Relaxed structures from a DFT study of the reaction F* + H* → HF(g) (recombinative desorption) at two bonded surface atoms (Si-F and Ge-H) on otherwise H-covered Si(110)

They can include metastable forms, forms that only their symmetry keeps from distorting, and reference structures, such as a clean host or a free molecule. Many lattices were held, and may come from another functional. Learned potentials proposed many of the starting structures, and made any amorphous part.

A slab (1 F, 1 Ge, 23 H and 59 Si atoms), relaxed in r2SCAN+rVV10 with the first 24 atoms held:
84
Lattice="11.5311 0 0 0 10.8716 0 0 0 25" pbc="T T F"
H 0 0.499 6
H 3.844 0.499 6
H 7.687 0.499 6
H 1.922 3.578 6
H 5.766 3.578 6
H 9.609 3.578 6
H 0 5.934 6
H 3.844 5.934 6
H 7.687 5.934 6
H 1.922 9.014 6
H 5.766 9.014 6
H 9.609 9.014 6
Si 0 1.359 7.217
Si 3.844 1.359 7.217
Si 7.687 1.359 7.217
Si 1.922 2.718 7.217
Si 5.766 2.718 7.217
Si 9.609 2.718 7.217
Si 0 6.795 7.217
Si 3.844 6.795 7.217
Si 7.687 6.795 7.217
Si 1.922 8.154 7.217
Si 5.766 8.154 7.217
Si 9.609 8.154 7.217
Si 0 0 9.128
Si 1.922 4.077 9.129
Si 5.765 4.079 9.126
Si 9.609 4.078 9.127
Si 0 5.435 9.127
Si 3.843 5.435 9.129
Si 7.688 5.435 9.128
Si 1.921 9.514 9.127
Si 5.765 9.513 9.128
Si 9.61 9.515 9.126
Si 3.843 10.87 9.127
Si 7.687 10.87 9.127
Si -0.001 1.359 11.046
Si 3.842 1.357 11.045
Si 7.688 1.359 11.043
Si 1.921 2.717 11.047
Si 5.765 2.712 11.039
Si 9.609 2.718 11.043
Si 3.843 6.795 11.045
Si 7.69 6.798 11.043
Si 11.528 6.797 11.042
Si 1.921 8.152 11.042
Si 5.766 8.152 11.045
Si 9.609 8.158 11.042
Si 5.768 4.086 12.946
Si 0.001 0.002 12.964
Si 7.684 -0.001 12.959
Si 1.917 4.081 12.962
Si 9.608 4.078 12.96
Si 3.84 5.438 12.965
Si 7.691 5.441 12.961
Si 11.528 5.44 12.959
Si 1.919 9.509 12.961
Si 5.766 9.507 12.965
Si 9.61 9.515 12.963
Si 3.844 10.86 12.954
Ge 3.84 1.377 14.9
Si 7.701 1.363 14.875
Si 11.526 1.369 14.875
Si 1.89 2.736 14.883
Si 5.798 2.721 14.854
Si 9.613 2.713 14.871
Si 3.843 6.801 14.877
Si 7.689 6.802 14.875
Si 11.529 6.806 14.869
Si 1.922 8.143 14.87
Si 5.766 8.141 14.876
Si 9.608 8.146 14.869
H 3.847 0.476 16.148
H 7.688 0.493 16.09
H 11.528 0.499 16.09
H 1.877 3.613 16.092
H 9.611 3.583 16.085
H 3.84 5.926 16.087
H 7.696 5.926 16.084
H 11.527 5.932 16.081
H 1.919 9.02 16.08
H 5.767 9.018 16.086
H 9.611 9.02 16.082
F 5.811 3.69 16.153

A slab (1 F, 1 Ge, 23 H and 59 Si atoms), relaxed in r2SCAN+rVV10 with the first 24 atoms held:
84
Lattice="11.5311 0 0 0 10.8716 0 0 0 25" pbc="T T F"
H 0 0.499 6
H 3.844 0.499 6
H 7.687 0.499 6
H 1.922 3.578 6
H 5.766 3.578 6
H 9.609 3.578 6
H 0 5.934 6
H 3.844 5.934 6
H 7.687 5.934 6
H 1.922 9.014 6
H 5.766 9.014 6
H 9.609 9.014 6
Si 0 1.359 7.217
Si 3.844 1.359 7.217
Si 7.687 1.359 7.217
Si 1.922 2.718 7.217
Si 5.766 2.718 7.217
Si 9.609 2.718 7.217
Si 0 6.795 7.217
Si 3.844 6.795 7.217
Si 7.687 6.795 7.217
Si 1.922 8.154 7.217
Si 5.766 8.154 7.217
Si 9.609 8.154 7.217
Si 0 -0.001 9.128
Si 3.843 0.004 9.137
Si 1.924 4.073 9.128
Si 5.766 4.084 9.124
Si 9.613 4.079 9.127
Si 0.007 5.436 9.129
Si 3.84 5.436 9.128
Si 7.69 5.435 9.129
Si 1.923 9.517 9.128
Si 5.761 9.514 9.128
Si 9.609 9.514 9.126
Si 7.685 10.868 9.122
Si 0.005 1.356 11.047
Si 7.69 1.358 11.036
Si 1.926 2.715 11.045
Si 5.76 2.709 11.035
Si 9.613 2.713 11.039
Si 0.008 6.798 11.047
Si 3.837 6.803 11.04
Si 7.684 6.797 11.044
Si 9.614 8.146 11.036
Si 5.761 8.153 11.044
Si 3.842 1.347 11.075
Si 1.926 8.173 11.054
Si 5.749 4.117 12.948
Si 7.702 10.833 12.926
Si 0.009 0.006 12.973
Si 3.878 0.042 13.04
Si 1.913 4.061 12.968
Si 9.609 4.075 12.954
Si 0.002 5.432 12.96
Si 3.813 5.447 12.957
Si 7.697 5.437 12.965
Si 1.947 9.538 12.98
Si 5.761 9.508 12.963
Si 9.635 9.498 12.955
Si 5.608 2.396 14.505
Si 7.669 1.353 14.82
Si 11.527 1.389 14.872
Si 1.957 2.681 14.859
Si 9.586 2.71 14.86
Si 0.006 6.801 14.867
Si 3.842 6.809 14.87
Si 7.69 6.801 14.873
Si 5.77 8.142 14.874
Si 9.614 8.139 14.868
Si 1.922 8.153 14.876
Ge 3.777 1.112 15.264
H 7.583 0.5 16.043
H 11.515 0.511 16.082
H 1.885 3.588 16.052
H 9.549 3.572 16.079
H 0.009 5.931 16.083
H 3.842 5.924 16.075
H 7.691 5.918 16.08
H 1.91 9.006 16.102
H 5.776 9.009 16.09
H 9.612 9.019 16.077
F 5.645 3.647 16.635
H 4.975 3.093 16.979
